Relaxed point defects in CuSi4Cs3 (P-4m2)

Each is one defect in a periodic cell, named by the atoms that it adds and removes. Nearby atoms may have rearranged, and its site needn't be the most stable one. Unless it was free, the lattice is the bulk crystal's, which may come from another functional.

Ni in place of one Cu atom (Cs18Cu5NiSi24, charge +1, atomic moments summing to 1.3 μB), relaxed in r2SCAN:
48
Lattice="7.0042 7.0042 0 -7.0042 7.0042 0 0 0 17.3032" pbc="T T T"
Cs 3.506 10.5 0.008
Si -1.24 7 0.834
Si 1.239 7.006 0.834
Si -5.777 6.999 0.864
Si 5.782 7.006 0.871
Cs 0.004 3.539 2.006
Cs -0.006 10.467 2.006
Ni -6.99 7.004 2.89
Cu -0.001 7.003 2.883
Cs -3.474 7.005 3.736
Cs 3.466 7.006 3.733
Si -0.009 1.22 4.917
Si -0.003 5.771 4.944
Si -0.004 8.234 4.944
Si -0.01 12.787 4.916
Cs 3.493 3.509 5.751
Cs 3.495 10.503 5.752
Si -5.774 7.002 6.587
Si -1.244 7.002 6.6
Si 1.237 7.003 6.599
Si 5.755 7.004 6.585
Cs -0.01 3.522 7.755
Cs -0.012 10.483 7.755
Cu -0.002 7.002 8.649
Cu 6.995 7.003 8.656
Cs -3.497 7.004 9.506
Cs 3.482 7.002 9.502
Si -0.004 1.239 10.721
Si -0.003 5.768 10.709
Si -0.002 8.238 10.708
Si -0.003 12.767 10.721
Cs 3.502 3.505 11.533
Cs 3.501 10.501 11.531
Si -5.77 7.003 12.368
Si -1.241 7.004 12.365
Si 1.237 7.003 12.364
Si 5.758 7.003 12.364
Cs -0.002 3.519 13.539
Cs -0.001 10.487 13.539
Cu 0 7.003 14.417
Cu 7.001 7.003 14.43
Cs -3.486 6.999 15.273
Cs 3.477 7.008 15.275
Si 0.004 1.235 16.503
Si 0.002 5.77 16.48
Si -0.003 8.236 16.48
Si -0.002 12.771 16.503
Cs 3.507 3.508 17.298

Ni in place of one Cu atom (Cs36Cu11NiSi48, charge -1), relaxed in r2SCAN:
96
Lattice="14.0083 0 0 0 14.0083 0 0 0 17.3032" pbc="T T T"
Cs 3.438 3.446 0.019
Cs 10.544 3.452 0.007
Cs 3.437 10.562 0.02
Cs 10.543 10.554 0.006
Si 5.782 0.001 0.835
Si 8.259 0.002 0.831
Si 1.231 7.008 0.828
Si 5.772 7.006 0.828
Si 8.244 7.007 0.83
Si 12.775 7.005 0.825
Si 1.243 0.003 0.908
Si 12.81 0 0.911
Cs 6.998 3.495 2.003
Cs 13.995 3.467 2.014
Cs 6.998 10.504 2.003
Cs 13.994 10.532 2.016
Cu 7.003 7.002 2.884
Cu 14.003 7.003 2.882
Ni 0.024 14.004 2.883
Cu 7.023 14.006 2.885
Cs 3.488 0 3.754
Cs 10.552 -0.001 3.755
Cs 3.494 7.003 3.768
Cs 10.503 7.003 3.767
Si 0.032 1.222 4.855
Si 7.02 1.235 4.94
Si 7.008 5.77 4.938
Si 14.006 5.767 4.934
Si -0.001 8.247 4.934
Si 7.009 8.243 4.937
Si 0.031 12.79 4.858
Si 7.018 12.777 4.94
Cs 3.444 3.447 5.75
Cs 3.443 10.561 5.749
Cs 10.552 3.454 5.755
Cs 10.552 10.552 5.756
Si 1.254 0.005 6.58
Si 5.782 0.001 6.598
Si 8.257 0.002 6.599
Si 12.809 0 6.575
Si 1.232 7.008 6.593
Si 5.772 7.006 6.594
Si 8.243 7.007 6.596
Si 12.775 7.005 6.594
Cs 0.001 3.463 7.734
Cs 0.001 10.536 7.738
Cs 6.998 3.497 7.765
Cs 6.998 10.503 7.765
Cu 0.023 -0.001 8.637
Cu 7.002 7.002 8.649
Cu 14.004 7.003 8.648
Cu 7.013 14.006 8.652
Cs 3.497 -0.001 9.523
Cs 10.531 -0.001 9.509
Cs 3.492 7.003 9.529
Cs 10.507 7.003 9.53
Si 0.012 1.234 10.697
Si 7.014 1.235 10.707
Si 0 5.769 10.7
Si 7.006 5.771 10.704
Si 0.002 8.246 10.7
Si 7.008 8.242 10.704
Si 0.01 12.778 10.696
Si 7.012 12.776 10.708
Cs 3.469 3.471 11.534
Cs 10.532 3.472 11.535
Cs 3.467 10.536 11.534
Cs 10.532 10.534 11.535
Si 1.246 0.002 12.369
Si 5.778 0.001 12.369
Si 8.255 0.002 12.367
Si 12.791 0 12.374
Si 1.234 7.008 12.362
Si 5.772 7.005 12.364
Si 8.242 7.007 12.365
Si 12.776 7.006 12.36
Cs 7 3.492 13.544
Cs 6.999 10.507 13.544
Cs -0.001 3.482 13.554
Cs -0.001 10.517 13.559
Cu 7.003 7.002 14.419
Cu 14.004 7.003 14.417
Cu 0.018 14.007 14.432
Cu 7.014 14.006 14.42
Cs 3.478 0 15.334
Cs 10.553 -0.001 15.339
Cs 3.496 7.003 15.31
Cs 10.503 7.003 15.308
Si 0.021 1.23 16.493
Si 7.017 1.235 16.476
Si -0.001 5.768 16.47
Si 7.008 5.77 16.474
Si 0 8.245 16.47
Si 7.009 8.243 16.473
Si 0.018 12.784 16.492
Si 7.015 12.777 16.477
